Relaxed structures: Fm-3m Cu(100) on I-42d AgInTe2(110)

9 cells of Cu(100) on 1 of AgInTe2(110), with [01-2] along [1-11]; the film is strained by +3.7% and −1.9% in the plane and −1.1% along its normal. The learned potential PET-MAD placed the film on the substrate, for up to three pairs of terminations. DFT then relaxed up to 6 Å on each side of the interface, with the rest of the substrate held and the rest of the film rigid, and the same atoms of each slab alone.

The interface (10 Ag, 63 Cu, 10 In and 20 Te atoms), relaxed in r2SCAN+rVV10:
103
Lattice="7.8335 0 0 -2.446 7.4418 0 0 0 48" pbc="T T F"
Te -1.247 6.55 7.179
Te 3.864 2.847 7.68
Ag 3.363 0.159 8.43
In 6.213 4.16 8.378
Ag -2.165 7.149 9.7
Te 0.016 2.611 10.008
In 2.587 3.719 10.002
Te 2.865 6.512 10.012
Te -1.173 6.496 12.234
In 3.917 0 12.254
Te 3.99 2.807 12.273
Ag -1.223 3.721 12.254
Te 0.073 2.807 14.531
In 0 0 14.55
Ag 2.694 3.721 14.55
Te 2.744 6.496 14.57
Ag 3.917 0 16.847
Te 3.967 2.775 16.828
In -1.223 3.721 16.847
Te -1.15 6.527 16.867
Ag 0 0 19.144
In 2.694 3.721 19.144
Te 2.767 6.527 19.124
Te 0.05 2.775 19.164
In 3.917 0 21.441
Ag -1.223 3.721 21.441
Te -1.173 6.496 21.421
Te 3.99 2.807 21.46
In 0 0 23.738
Te 0.073 2.807 23.718
Ag 2.694 3.721 23.738
Te 2.744 6.496 23.757
Ag 3.747 0.033 25.886
Te 4.03 2.78 25.929
In -1.173 3.707 26.055
Te -1.293 6.542 26.148
Te 0.359 2.793 28.253
Te 2.303 6.508 28.361
Ag 5.083 7.24 28.43
In 3.345 3.628 28.479
Cu 5.708 0.543 30.382
Cu -0.664 3.863 30.392
Cu 1.67 4.724 30.401
Cu 4.131 5.48 30.366
Cu 0.878 7.191 30.427
Cu 0.233 1.331 30.479
Cu 2.569 2.164 30.532
Cu 4.869 3.001 30.496
Cu -1.388 6.305 30.471
Cu 1.793 0.525 32.201
Cu 4.151 1.329 32.217
Cu 6.455 2.172 32.18
Cu 0.952 3.044 32.189
Cu 3.28 3.896 32.196
Cu 5.654 4.665 32.176
Cu 0.155 5.491 32.209
Cu 2.5 6.32 32.179
Cu 4.821 7.144 32.173
Cu 0.208 1.364 33.949
Cu 2.544 2.197 33.949
Cu 4.877 3.021 33.949
Cu 4.079 5.502 33.95
Cu 5.707 0.526 33.975
Cu -0.619 3.84 33.961
Cu 1.723 4.677 33.978
Cu -1.431 6.327 33.968
Cu 0.916 7.142 33.961
Cu 1.782 0.536 35.726
Cu 4.121 1.363 35.726
Cu 6.461 2.19 35.726
Cu 0.967 3.017 35.726
Cu 3.306 3.844 35.726
Cu 5.645 4.671 35.726
Cu 0.151 5.498 35.726
Cu 2.491 6.325 35.726
Cu 4.83 7.152 35.726
Cu 5.699 0.538 37.458
Cu 0.204 1.365 37.458
Cu 2.544 2.191 37.458
Cu 4.883 3.018 37.458
Cu -0.611 3.845 37.458
Cu 1.728 4.672 37.458
Cu 4.068 5.499 37.458
Cu -1.426 6.326 37.458
Cu 0.913 7.153 37.458
Cu 1.78 0.535 39.217
Cu 4.12 1.362 39.217
Cu 6.459 2.189 39.217
Cu 0.965 3.016 39.217
Cu 3.304 3.843 39.217
Cu 5.644 4.67 39.217
Cu 0.15 5.497 39.217
Cu 2.489 6.324 39.217
Cu 4.828 7.15 39.217
Cu 5.697 0.536 40.914
Cu 0.203 1.363 40.914
Cu 2.542 2.19 40.914
Cu 4.881 3.017 40.914
Cu -0.613 3.843 40.914
Cu 1.727 4.67 40.914
Cu 4.066 5.497 40.914
Cu -1.428 6.324 40.914
Cu 0.911 7.151 40.914

The slab of I-42d AgInTe2(110) alone (10 Ag, 10 In and 20 Te atoms), relaxed in r2SCAN+rVV10:
40
Lattice="7.8335 0 0 -2.446 7.4418 0 0 0 35.84" pbc="T T F"
Te -1.247 6.55 7.098
Te 3.864 2.847 7.599
Ag 3.363 0.159 8.35
In 6.213 4.16 8.297
Ag -2.165 7.149 9.62
Te 0.016 2.611 9.928
In 2.587 3.719 9.921
Te 2.865 6.512 9.931
In 3.917 0 12.173
Te 3.99 2.807 12.193
Ag -1.223 3.721 12.173
Te -1.173 6.496 12.153
In 0 0 14.47
Te 0.073 2.807 14.45
Ag 2.694 3.721 14.47
Te 2.744 6.496 14.49
Te 3.967 2.775 16.747
Ag 3.917 0 16.767
In -1.223 3.721 16.767
Te -1.15 6.527 16.786
Te 2.767 6.527 19.044
Ag 0 0 19.064
Te 0.05 2.775 19.083
In 2.694 3.721 19.064
Te -1.173 6.496 21.341
In 3.917 0 21.36
Te 3.99 2.807 21.38
Ag -1.223 3.721 21.36
Te 0.073 2.807 23.637
In 0 0 23.657
Ag 2.694 3.721 23.657
Te 2.744 6.496 23.677
Te 3.939 2.605 25.889
In 6.52 3.71 25.917
Te -1.069 6.51 25.911
Ag 1.757 7.17 26.22
Ag 7.278 0.148 27.507
In 2.324 4.108 27.562
Te -0.055 2.82 28.236
Te 2.667 6.515 28.721

The strained slab of Fm-3m Cu(100) alone (63 Cu atoms), relaxed in r2SCAN+rVV10:
63
Lattice="7.8335 0 0 -2.446 7.4418 0 0 0 24" pbc="T T F"
Cu 5.69 0.551 6.748
Cu 0.196 1.377 6.748
Cu 2.535 2.204 6.748
Cu 4.875 3.029 6.748
Cu -0.62 3.858 6.748
Cu 1.72 4.685 6.748
Cu 4.06 5.51 6.748
Cu -1.435 6.34 6.748
Cu 0.905 7.164 6.748
Cu 1.774 0.551 8.451
Cu 4.113 1.377 8.451
Cu 6.453 2.204 8.451
Cu 0.958 3.031 8.451
Cu 3.298 3.857 8.451
Cu 5.637 4.684 8.451
Cu 0.142 5.512 8.45
Cu 2.483 6.338 8.45
Cu 4.821 7.165 8.451
Cu 5.69 0.55 10.227
Cu 0.196 1.377 10.227
Cu 2.536 2.204 10.227
Cu 4.875 3.03 10.227
Cu -0.619 3.858 10.227
Cu 1.72 4.685 10.227
Cu 4.06 5.511 10.227
Cu -1.435 6.339 10.227
Cu 0.905 7.165 10.227
Cu 1.774 0.55 12.001
Cu 4.113 1.377 12.001
Cu 6.453 2.204 12.001
Cu 0.958 3.031 12.001
Cu 3.298 3.857 12.001
Cu 5.637 4.684 12.001
Cu 0.143 5.511 12.001
Cu 2.483 6.338 12.001
Cu 4.822 7.165 12.001
Cu 5.69 0.551 13.733
Cu 0.196 1.378 13.733
Cu 2.536 2.205 13.733
Cu 4.875 3.032 13.733
Cu -0.619 3.859 13.733
Cu 1.72 4.686 13.733
Cu 4.06 5.512 13.733
Cu -1.434 6.339 13.733
Cu 0.905 7.166 13.733
Cu 1.772 0.549 15.492
Cu 4.112 1.376 15.492
Cu 6.451 2.203 15.492
Cu 0.957 3.03 15.492
Cu 3.296 3.856 15.492
Cu 5.636 4.683 15.492
Cu 0.142 5.51 15.492
Cu 2.481 6.337 15.492
Cu 4.82 7.164 15.492
Cu 5.689 0.549 17.189
Cu 0.195 1.376 17.189
Cu 2.534 2.203 17.189
Cu 4.873 3.03 17.189
Cu -0.621 3.857 17.189
Cu 1.719 4.684 17.189
Cu 4.058 5.511 17.189
Cu -1.436 6.338 17.189
Cu 0.903 7.164 17.189
